Relaxed structures: Pnnm FeSe2(101) on P-3m1 CaCd2P2(10-11)

3 cells of FeSe2(101) on 3 of CaCd2P2(10-11), with [11-1] along [2-1-1-3]; the film is strained by +0.8% and −1.8% in the plane and +0.3% along its normal. The learned potential PET-MAD placed the film on the substrate, for up to three pairs of terminations. DFT then relaxed up to 6 Å on each side of the interface, with the rest of the substrate held and the rest of the film rigid, and the same atoms of each slab alone.

The interface (21 Ca, 42 Cd, 48 Fe, 42 P and 96 Se atoms), relaxed in r2SCAN+rVV10:
249
Lattice="2.1387 7.9293 0 -12.8321 0 0 0 0 57.6" pbc="T T F"
Cd -8.553 2.086 6.566
Cd -4.276 2.086 6.566
Cd 0.002 2.086 6.566
P -10.691 3.47 6.757
P -6.414 3.47 6.757
P -2.136 3.47 6.757
Ca -8.556 5.499 7.194
Ca -4.279 5.499 7.194
Ca -0.002 5.499 7.194
P -10.696 7.533 7.346
P -6.418 7.533 7.346
P -2.141 7.533 7.346
Cd -10.695 0.779 8.232
Cd -6.417 0.779 8.232
Cd -2.14 0.779 8.232
Cd -10.693 3.776 9.348
Cd -6.415 3.776 9.348
Cd -2.138 3.776 9.348
P -8.554 5.116 10.102
P -4.276 5.116 10.102
P 0.001 5.116 10.102
Ca -10.694 7.194 10.405
Ca -6.417 7.194 10.405
Ca -2.139 7.194 10.405
P -10.694 1.353 10.742
P -6.417 1.353 10.742
P -2.139 1.353 10.742
Cd -8.555 2.676 11.393
Cd -4.277 2.676 11.393
Cd 0 2.676 11.393
Cd -8.555 5.537 12.675
Cd -4.277 5.537 12.675
Cd 0 5.537 12.675
P -10.693 6.874 13.365
P -6.416 6.874 13.365
P -2.139 6.874 13.365
Ca -10.693 1.007 13.672
Ca -6.416 1.007 13.672
Ca -2.139 1.007 13.672
P -8.555 3.07 13.979
P -4.277 3.07 13.979
P 0 3.07 13.979
Cd -10.693 4.406 14.669
Cd -6.416 4.406 14.669
Cd -2.139 4.406 14.669
Cd -10.693 7.268 15.95
Cd -6.416 7.268 15.95
Cd -2.139 7.268 15.95
P -10.693 0.675 16.64
P -6.416 0.675 16.64
P -2.139 0.675 16.64
Ca -8.555 2.738 16.947
Ca -4.277 2.738 16.947
Ca 0 2.738 16.947
P -10.693 4.8 17.254
P -6.416 4.8 17.254
P -2.139 4.8 17.254
Cd -8.555 6.137 17.944
Cd -4.277 6.137 17.944
Cd 0 6.137 17.944
Cd -10.693 1.069 19.225
Cd -6.416 1.069 19.225
Cd -2.139 1.069 19.225
P -8.555 2.406 19.915
P -4.277 2.406 19.915
P 0 2.406 19.915
Ca -10.693 4.468 20.222
Ca -6.416 4.468 20.222
Ca -2.139 4.468 20.222
P -8.555 6.531 20.529
P -4.277 6.531 20.529
P 0 6.531 20.529
Cd -10.693 7.867 21.219
Cd -6.416 7.867 21.219
Cd -2.139 7.867 21.219
Cd -8.555 2.8 22.5
Cd -4.277 2.8 22.5
Cd 0 2.8 22.5
P -6.426 4.142 23.149
P -10.694 4.12 23.168
P -2.149 4.133 23.186
Ca -8.564 6.231 23.482
Ca -4.286 6.202 23.5
Ca -0.013 6.238 23.483
P -8.572 0.321 23.802
P -4.262 0.341 23.811
P 0.012 0.382 23.827
Cd -6.424 1.651 24.439
Cd -10.668 1.703 24.565
Cd -2.138 1.706 24.571
Cd -10.698 4.765 25.649
Cd -6.449 4.679 25.669
Cd -2.173 4.716 25.715
P -0.011 5.982 26.444
P -8.598 5.912 26.534
P -4.341 5.848 26.643
Ca -0.006 0.038 26.835
Ca -6.452 7.898 26.821
Ca -2.17 7.913 26.845
P -6.448 1.977 26.969
P -10.644 2.069 27.199
P -2.107 2.088 27.184
Cd 0.044 3.508 27.332
Cd -4.313 3.398 27.431
Cd -8.524 3.455 27.426
Se -12.367 1.127 29.772
Se -2.337 6.544 29.821
Se -7.561 7.112 29.753
Se -4.737 1.841 29.881
Se -7.338 3.89 29.914
Se 0.247 4.474 29.892
Fe -10.142 1.362 30.438
Fe -6.107 0.111 30.524
Fe -1.128 2.718 30.48
Fe -5.125 4.031 30.542
Fe -8.956 5.385 30.522
Fe -0.157 6.658 30.542
Se -7.881 1.655 30.933
Se -2.87 4.294 30.928
Se -2.616 1.034 30.979
Se -10.463 3.667 30.964
Se -5.47 6.342 30.962
Se -10.72 6.932 30.974
Se -10.72 1.006 32.623
Se -0.499 3.021 32.645
Se -5.489 0.391 32.67
Se -5.733 3.655 32.675
Se -8.341 5.683 32.665
Se -0.747 6.302 32.673
Fe -7.166 1.927 33.249
Fe -11.089 3.242 33.246
Fe -2.173 4.573 33.24
Fe -3.247 0.606 33.262
Fe -6.1 5.893 33.25
Fe -10.012 7.214 33.253
Se -8.626 0.232 33.854
Se -1.012 0.857 33.859
Se -3.627 2.873 33.862
Se -8.858 3.497 33.857
Se 1.362 5.51 33.864
Se -3.866 6.142 33.856
Se -3.884 0.242 35.494
Se -6.514 2.252 35.496
Se -11.726 2.885 35.494
Se -1.524 4.895 35.496
Se -6.735 5.528 35.494
Se -9.366 7.538 35.496
Fe -0.353 1.181 36.108
Fe -4.274 2.502 36.109
Fe -8.195 3.824 36.108
Fe 0.717 5.145 36.109
Fe -3.205 6.467 36.108
Fe -7.125 7.788 36.109
Se -7.025 0.111 36.719
Se -9.652 2.118 36.723
Se -2.035 2.754 36.719
Se -4.662 4.761 36.723
Se -9.876 5.397 36.719
Se 0.329 7.404 36.723
Se 0.303 1.508 38.363
Se -4.908 2.141 38.361
Se -7.539 4.151 38.363
Se 0.082 4.784 38.361
Se -2.549 6.794 38.363
Se -7.76 7.427 38.361
Fe -6.368 0.436 38.975
Fe -10.288 1.758 38.975
Fe -1.378 3.08 38.975
Fe -5.298 4.401 38.975
Fe -9.219 5.723 38.975
Fe -0.307 7.044 38.975
Se -2.834 1.374 39.59
Se -8.049 2.009 39.586
Se -10.676 4.017 39.59
Se -3.059 4.652 39.586
Se -5.686 6.66 39.59
Se 1.931 7.296 39.586
Se -5.712 0.763 41.23
Se -10.923 1.397 41.228
Se -0.721 3.406 41.23
Se -5.932 4.04 41.228
Se -8.563 6.05 41.23
Se -0.942 6.683 41.228
Fe -3.47 1.013 41.842
Fe -7.392 2.335 41.842
Fe -11.312 3.656 41.842
Fe -2.402 4.978 41.842
Fe -6.322 6.3 41.842
Fe -10.244 7.622 41.842
Se -8.849 0.629 42.457
Se -1.232 1.265 42.452
Se -3.858 3.273 42.457
Se -9.073 3.908 42.452
Se 1.132 5.916 42.457
Se -4.083 6.551 42.452
Se -11.726 0.019 44.097
Se -4.105 0.652 44.095
Se -6.736 2.662 44.097
Se 0.885 3.296 44.095
Se -1.746 5.305 44.097
Se -6.957 5.939 44.095
Fe -9.485 0.269 44.709
Fe -0.575 1.591 44.709
Fe -4.495 2.912 44.709
Fe -8.416 4.234 44.709
Fe 0.495 5.555 44.709
Fe -3.426 6.877 44.709
Se -7.246 0.521 45.319
Se -9.873 2.528 45.324
Se -2.256 3.164 45.319
Se -4.883 5.171 45.324
Se -10.098 5.807 45.319
Se 0.107 7.814 45.324
Se 0.089 1.914 46.957
Se -5.138 2.54 46.955
Se -7.752 4.557 46.957
Se -0.148 5.183 46.955
Se -2.762 7.2 46.957
Se -7.99 7.826 46.955
Fe -6.59 0.836 47.572
Fe -10.508 2.159 47.571
Fe -1.599 3.479 47.572
Fe -5.518 4.802 47.571
Fe -9.441 6.122 47.572
Fe -0.528 7.445 47.571
Se -3.036 1.76 48.138
Se -8.27 2.387 48.138
Se -10.877 4.403 48.138
Se -3.279 5.03 48.138
Se -5.887 7.046 48.138
Se 1.711 7.673 48.138
Se -5.867 1.065 49.88
Se -11.106 1.688 49.88
Se -0.876 3.708 49.88
Se -6.116 4.332 49.88
Se -8.718 6.351 49.88
Se -1.126 6.975 49.88
Fe -3.59 1.375 50.265
Fe -7.641 2.627 50.267
Fe -11.432 4.018 50.265
Fe -2.651 5.271 50.267
Fe -6.442 6.661 50.265
Fe -10.493 7.914 50.267
Se -9.009 0.924 51.001
Se -1.405 1.553 50.994
Se -4.018 3.567 51.001
Se -9.247 4.196 50.994
Se 0.972 6.21 51.001
Se -4.257 6.839 50.994

The strained slab of Pnnm FeSe2(101) alone (48 Fe and 96 Se atoms), relaxed in r2SCAN+rVV10:
144
Lattice="2.1387 7.9293 0 -12.8321 0 0 0 0 34.56" pbc="T T F"
Se -12.369 1.245 6.7
Se -4.783 1.862 6.695
Se -7.379 3.888 6.7
Se 0.207 4.505 6.695
Se -2.389 6.531 6.7
Se -7.634 7.148 6.695
Fe -6.124 0.123 7.411
Fe -10.167 1.382 7.41
Fe -1.134 2.766 7.411
Fe -5.176 4.025 7.41
Fe -8.976 5.41 7.411
Fe -0.186 6.668 7.41
Se -2.656 1.067 7.809
Se -7.897 1.686 7.803
Se -10.498 3.711 7.809
Se -2.907 4.329 7.803
Se -5.508 6.354 7.809
Se -10.749 6.972 7.803
Se -5.507 0.405 9.539
Se -10.749 1.025 9.536
Se -0.517 3.049 9.539
Se -5.759 3.668 9.536
Se -8.359 5.692 9.539
Se -0.769 6.311 9.536
Fe -3.268 0.613 10.12
Fe -7.181 1.938 10.12
Fe -11.11 3.256 10.12
Fe -2.191 4.581 10.12
Fe -6.119 5.899 10.12
Fe -10.032 7.225 10.12
Se -8.639 0.24 10.728
Se -1.035 0.866 10.726
Se -3.648 2.883 10.728
Se -8.877 3.509 10.726
Se 1.342 5.526 10.728
Se -3.886 6.152 10.726
Se -3.901 0.251 12.364
Se -6.532 2.261 12.365
Se -11.743 2.894 12.364
Se -1.541 4.904 12.365
Se -6.753 5.537 12.364
Se -9.383 7.547 12.365
Fe -0.37 1.19 12.977
Fe -4.291 2.511 12.978
Fe -8.212 3.833 12.977
Fe 0.7 5.154 12.978
Fe -3.222 6.476 12.977
Fe -7.142 7.797 12.978
Se -7.042 0.12 13.588
Se -9.669 2.127 13.593
Se -2.052 2.763 13.588
Se -4.679 4.77 13.593
Se -9.893 5.406 13.588
Se 0.312 7.413 13.593
Se 0.286 1.517 15.232
Se -4.925 2.15 15.23
Se -7.556 4.16 15.232
Se 0.065 4.793 15.23
Se -2.566 6.803 15.232
Se -7.777 7.436 15.23
Fe -6.385 0.446 15.844
Fe -10.305 1.767 15.845
Fe -1.395 3.089 15.844
Fe -5.315 4.41 15.845
Fe -9.236 5.732 15.844
Fe -0.325 7.053 15.845
Se -2.851 1.383 16.459
Se -8.066 2.019 16.455
Se -10.693 4.026 16.459
Se -3.076 4.662 16.455
Se -5.703 6.669 16.459
Se 1.914 7.305 16.455
Se -5.729 0.772 18.099
Se -10.94 1.406 18.097
Se -0.738 3.416 18.099
Se -5.95 4.049 18.097
Se -8.58 6.059 18.099
Se -0.959 6.692 18.097
Fe -3.488 1.023 18.712
Fe -7.409 2.345 18.711
Fe -11.329 3.666 18.712
Fe -2.419 4.988 18.711
Fe -6.339 6.309 18.712
Fe -10.261 7.631 18.711
Se -8.866 0.639 19.326
Se -1.249 1.274 19.322
Se -3.876 3.282 19.326
Se -9.091 3.917 19.322
Se 1.115 5.925 19.326
Se -4.1 6.561 19.322
Se -11.743 0.028 20.966
Se -4.122 0.662 20.964
Se -6.753 2.671 20.966
Se 0.868 3.305 20.964
Se -1.763 5.314 20.966
Se -6.974 5.948 20.964
Fe -9.502 0.278 21.579
Fe -0.592 1.6 21.578
Fe -4.512 2.921 21.579
Fe -8.434 4.243 21.578
Fe 0.478 5.565 21.579
Fe -3.443 6.887 21.578
Se -7.263 0.53 22.189
Se -9.89 2.538 22.193
Se -2.273 3.173 22.189
Se -4.9 5.181 22.193
Se -10.115 5.816 22.189
Se 0.09 7.824 22.193
Se 0.072 1.923 23.826
Se -5.155 2.549 23.825
Se -7.77 4.566 23.826
Se -0.165 5.192 23.825
Se -2.779 7.21 23.826
Se -8.007 7.835 23.825
Fe -6.607 0.845 24.441
Fe -10.525 2.168 24.441
Fe -1.617 3.488 24.441
Fe -5.535 4.812 24.441
Fe -9.458 6.131 24.441
Fe -0.545 7.455 24.441
Se -3.053 1.77 25.008
Se -8.287 2.396 25.007
Se -10.895 4.413 25.008
Se -3.296 5.039 25.007
Se -5.904 7.056 25.008
Se 1.694 7.682 25.007
Se -5.884 1.074 26.749
Se -11.123 1.698 26.749
Se -0.894 3.717 26.749
Se -6.133 4.341 26.749
Se -8.735 6.361 26.749
Se -1.143 6.984 26.749
Fe -3.607 1.384 27.134
Fe -7.658 2.637 27.136
Fe -11.449 4.027 27.134
Fe -2.668 5.28 27.136
Fe -6.459 6.67 27.134
Fe -10.51 7.923 27.136
Se -9.026 0.933 27.87
Se -1.423 1.562 27.863
Se -4.035 3.576 27.87
Se -9.264 4.205 27.863
Se 0.955 6.219 27.87
Se -4.274 6.848 27.863
